Relaxed structures: F-43m BP(110) on C2/c LuNbO4(110)

4 cells of BP(110) on 2 of LuNbO4(110), with [1-10] along [1-10]; the film is strained by +4.7% and −1.7% in the plane and −0.5% along its normal. The learned potential PET-MAD placed the film on the substrate, for up to three pairs of terminations. DFT then relaxed up to 6 Å on each side of the interface, with the rest of the substrate held and the rest of the film rigid, and the same atoms of each slab alone.

The interface (56 B, 16 Lu, 16 Nb, 64 O and 56 P atoms), relaxed in r2SCAN+rVV10:
208
Lattice="-2.3364 5.9421 0 -7.7014 -5.9421 0 0 0 53.76" pbc="T T F"
O -6.179 -0.088 6.643
O -1.161 -0.088 6.643
Lu -7.576 -1.725 7.176
Lu -2.557 -1.725 7.176
O -6.718 -3.754 7.261
O -4.036 2.189 7.261
O -6.474 2.716 7.579
O -1.455 2.716 7.579
Nb -7.928 -5.079 7.908
Nb -5.246 0.863 7.908
O -8.918 -0.456 8.262
O -3.899 -0.456 8.262
O -6.52 -1.672 8.934
O -3.837 4.271 8.934
Nb -5.32 -3.134 9.065
Nb -2.637 2.808 9.065
O -6.373 0.99 9.504
O -1.354 0.99 9.504
O -6.509 -4.338 9.954
O -3.826 1.604 9.954
O -4.173 -2.398 10.332
Lu -7.922 -0.463 10.348
Lu -2.903 -0.463 10.348
O -1.491 3.544 10.332
Lu -8.068 -3.948 11.527
O -6.819 -2.035 11.543
Lu -5.386 1.994 11.527
O -4.136 3.907 11.543
O -9.453 -0.109 11.961
O -4.435 -0.109 11.961
O -6.944 0.505 12.256
O -1.925 0.505 12.256
Nb -5.581 -1.422 12.762
Nb -2.899 4.52 12.762
O -4.37 -2.797 13.064
O -1.688 3.146 13.064
O -6.966 -3.868 13.48
O -4.283 2.074 13.48
Nb -8.091 0.7 13.782
Nb -3.072 0.7 13.782
O -6.728 -1.228 14.288
O -1.71 -1.228 14.288
O -9.238 -0.614 14.583
O -4.219 -0.614 14.583
Lu -8.264 -2.716 14.998
O -6.88 1.321 15.045
O -1.861 1.321 15.045
Lu -5.581 3.226 14.998
O -7.139 -4.277 16.142
O -4.456 1.666 16.142
Lu -5.755 -0.239 16.189
Lu -0.736 -0.239 16.189
O -4.781 -2.341 16.603
O -2.098 3.601 16.603
O -7.29 -1.727 16.898
O -2.271 -1.727 16.898
Nb -5.928 -3.655 17.404
Nb -3.245 2.288 17.404
O -7.053 0.913 17.706
O -2.034 0.913 17.706
O -9.648 -0.159 18.122
O -4.629 -0.159 18.122
Nb -8.437 -1.533 18.424
Nb -3.418 -1.533 18.424
O -7.074 -3.46 18.93
O -4.392 2.482 18.93
O -4.565 -2.842 19.197
O -1.872 3.109 19.227
Lu -5.944 0.984 19.631
Lu -0.909 0.985 19.645
O -7.24 -0.926 19.684
O -2.21 -0.944 19.721
Lu -6.101 -2.485 20.824
O -4.853 -0.613 20.781
Lu -3.401 3.415 20.812
O -2.622 1.339 20.956
O -7.656 1.366 21.005
O -2.214 5.387 20.954
O -5.048 1.998 21.523
O -7.716 -3.863 21.732
Nb -3.519 0.016 21.933
Nb -8.561 0.131 22.074
O -7.394 -1.318 22.322
O -2.469 -1.542 22.372
O -4.956 -2.494 22.834
O -2.276 3.419 22.927
Nb -5.866 2.247 23.201
O -4.589 0.331 23.436
O -2.071 0.778 23.45
Nb -0.9 2.219 23.398
O -7.047 0.896 23.609
O -7.285 -5.536 23.653
Lu -6.102 -1.098 24.043
Lu -3.475 4.85 23.976
O -7.748 -2.38 24.807
O -4.719 2.833 24.751
B -5.145 2.361 26.119
P -4.531 -2.574 26.242
B -8.271 -2.381 26.196
P -5.581 0.4 26.297
P -1.151 1.711 26.307
P -2.234 4.708 26.342
B -7.343 -5.344 26.677
B -4.132 -0.782 26.684
P -7.213 -1.877 27.814
P -3.986 2.594 27.772
B -5.567 -2.938 27.897
P -2.735 -0.381 27.885
B -6.702 0.003 27.887
P -8.331 1.119 27.88
B -2.318 1.485 27.873
B -3.425 4.433 27.909
B -8.345 -2.219 29.426
P -1.179 1.857 29.446
B -5.084 2.231 29.413
B -7.198 -5.197 29.464
P -4.428 -2.616 29.458
B -3.925 -0.748 29.475
P -5.601 0.358 29.465
P -2.328 4.809 29.477
P -7.232 -1.868 31.035
B -2.279 1.498 31.048
P -3.971 2.588 31.029
B -5.543 -2.966 31.051
P -2.791 -0.378 31.052
B -6.713 0.007 31.054
P -8.402 1.106 31.05
B -3.445 4.46 31.059
B -7.18 -5.192 32.643
P -4.433 -2.611 32.642
B -8.348 -2.221 32.643
B -3.913 -0.736 32.643
P -5.601 0.36 32.642
P -1.166 1.846 32.642
B -5.082 2.235 32.643
P -2.334 4.817 32.642
B -5.547 -2.964 34.236
P -7.234 -1.868 34.235
P -2.799 -0.382 34.235
B -6.715 0.007 34.236
P -8.402 1.103 34.235
B -2.28 1.493 34.236
P -3.967 2.589 34.235
B -3.448 4.464 34.236
B -7.18 -5.192 35.828
P -4.433 -2.611 35.828
B -8.348 -2.221 35.828
B -3.913 -0.736 35.828
P -5.601 0.36 35.828
P -1.166 1.846 35.828
B -5.082 2.235 35.828
P -2.334 4.817 35.828
B -5.547 -2.964 37.421
P -7.234 -1.868 37.421
P -2.799 -0.382 37.421
B -6.715 0.007 37.421
P -8.402 1.103 37.421
B -2.28 1.493 37.421
P -3.967 2.589 37.421
B -3.448 4.464 37.421
B -7.18 -5.192 39.014
P -4.433 -2.611 39.013
B -8.348 -2.221 39.014
B -3.913 -0.736 39.014
P -5.601 0.36 39.013
P -1.166 1.846 39.013
B -5.082 2.235 39.014
P -2.334 4.817 39.013
B -5.547 -2.964 40.607
P -7.234 -1.868 40.606
P -2.799 -0.382 40.606
B -6.715 0.007 40.607
P -8.402 1.103 40.606
B -2.28 1.493 40.607
P -3.967 2.589 40.606
B -3.448 4.464 40.607
B -7.18 -5.192 42.199
P -4.433 -2.611 42.199
B -8.348 -2.221 42.199
B -3.913 -0.736 42.199
P -5.601 0.36 42.199
P -1.166 1.846 42.199
B -5.082 2.235 42.199
P -2.334 4.817 42.199
B -5.549 -2.964 43.786
P -7.236 -1.868 43.791
P -2.801 -0.383 43.791
B -6.718 0.007 43.786
P -8.404 1.103 43.791
B -2.283 1.492 43.786
P -3.97 2.588 43.791
B -3.451 4.463 43.786
B -7.174 -5.191 45.397
P -4.385 -2.603 45.384
B -8.342 -2.22 45.397
B -3.907 -0.734 45.397
P -5.553 0.368 45.384
P -1.119 1.854 45.384
B -5.075 2.237 45.397
P -2.287 4.825 45.384
B -5.75 -3.063 46.612
B -6.918 -0.092 46.612
B -2.483 1.393 46.612
B -3.651 4.364 46.612
P -7.227 -1.908 47.071
P -2.792 -0.422 47.071
P -8.395 1.063 47.071
P -3.96 2.549 47.071

The strained slab of F-43m BP(110) alone (56 B and 56 P atoms), relaxed in r2SCAN+rVV10:
112
Lattice="-2.3364 5.9421 0 -7.7014 -5.9421 0 0 0 34.56" pbc="T T F"
P -4.468 -2.694 6.835
P -5.637 0.277 6.835
P -1.202 1.762 6.835
P -2.37 4.733 6.835
B -7.426 -5.337 7.295
B -8.594 -2.366 7.295
B -4.16 -0.879 7.295
B -5.328 2.092 7.296
B -5.58 -2.995 8.512
P -7.223 -1.893 8.51
P -2.788 -0.407 8.51
B -6.749 -0.024 8.512
P -8.392 1.078 8.51
B -2.313 1.462 8.512
P -3.957 2.564 8.51
B -3.482 4.433 8.512
B -7.219 -5.225 10.115
P -4.467 -2.64 10.104
B -8.387 -2.254 10.115
B -3.953 -0.768 10.115
P -5.636 0.331 10.105
P -1.201 1.816 10.105
B -5.121 2.203 10.116
P -2.369 4.787 10.105
B -5.578 -2.993 11.703
P -7.266 -1.895 11.703
P -2.832 -0.409 11.703
B -6.746 -0.022 11.704
P -8.434 1.076 11.703
B -2.312 1.464 11.704
P -4 2.562 11.703
B -3.48 4.435 11.704
B -7.215 -5.222 13.298
P -4.467 -2.64 13.298
B -8.383 -2.251 13.298
B -3.948 -0.765 13.298
P -5.636 0.331 13.298
P -1.201 1.816 13.298
B -5.116 2.206 13.298
P -2.369 4.787 13.298
B -5.582 -2.994 14.891
P -7.269 -1.898 14.89
P -2.834 -0.412 14.89
B -6.75 -0.023 14.891
P -8.437 1.073 14.89
B -2.315 1.463 14.891
P -4.002 2.559 14.89
B -3.483 4.434 14.891
B -7.215 -5.222 16.484
P -4.467 -2.64 16.483
B -8.383 -2.251 16.484
B -3.948 -0.765 16.484
P -5.636 0.331 16.483
P -1.201 1.816 16.483
B -5.116 2.206 16.484
P -2.369 4.787 16.483
B -5.582 -2.994 18.077
P -7.269 -1.898 18.076
P -2.834 -0.412 18.076
B -6.75 -0.023 18.077
P -8.437 1.073 18.076
B -2.315 1.463 18.077
P -4.002 2.559 18.076
B -3.483 4.434 18.077
B -7.215 -5.222 19.669
P -4.467 -2.64 19.669
B -8.383 -2.251 19.669
B -3.948 -0.765 19.669
P -5.636 0.331 19.669
P -1.201 1.816 19.669
B -5.116 2.206 19.669
P -2.369 4.787 19.669
B -5.582 -2.994 21.262
P -7.269 -1.898 21.262
P -2.834 -0.412 21.262
B -6.75 -0.023 21.262
P -8.437 1.073 21.262
B -2.315 1.463 21.262
P -4.002 2.559 21.262
B -3.483 4.434 21.262
B -7.215 -5.222 22.855
P -4.467 -2.64 22.854
B -8.383 -2.251 22.855
B -3.948 -0.765 22.855
P -5.636 0.331 22.854
P -1.201 1.816 22.854
B -5.116 2.206 22.855
P -2.369 4.787 22.854
B -5.584 -2.994 24.441
P -7.271 -1.898 24.447
P -2.836 -0.413 24.447
B -6.753 -0.023 24.441
P -8.439 1.073 24.447
B -2.318 1.463 24.441
P -4.004 2.558 24.447
B -3.486 4.434 24.441
P -4.42 -2.633 26.04
P -5.588 0.339 26.04
P -1.153 1.824 26.04
P -2.322 4.795 26.04
B -7.208 -5.221 26.053
B -8.377 -2.25 26.053
B -3.942 -0.764 26.053
B -5.11 2.207 26.053
B -5.784 -3.093 27.268
B -6.953 -0.122 27.268
B -2.518 1.364 27.268
B -3.686 4.335 27.268
P -7.261 -1.938 27.726
P -2.827 -0.452 27.726
P -8.43 1.033 27.726
P -3.995 2.519 27.726
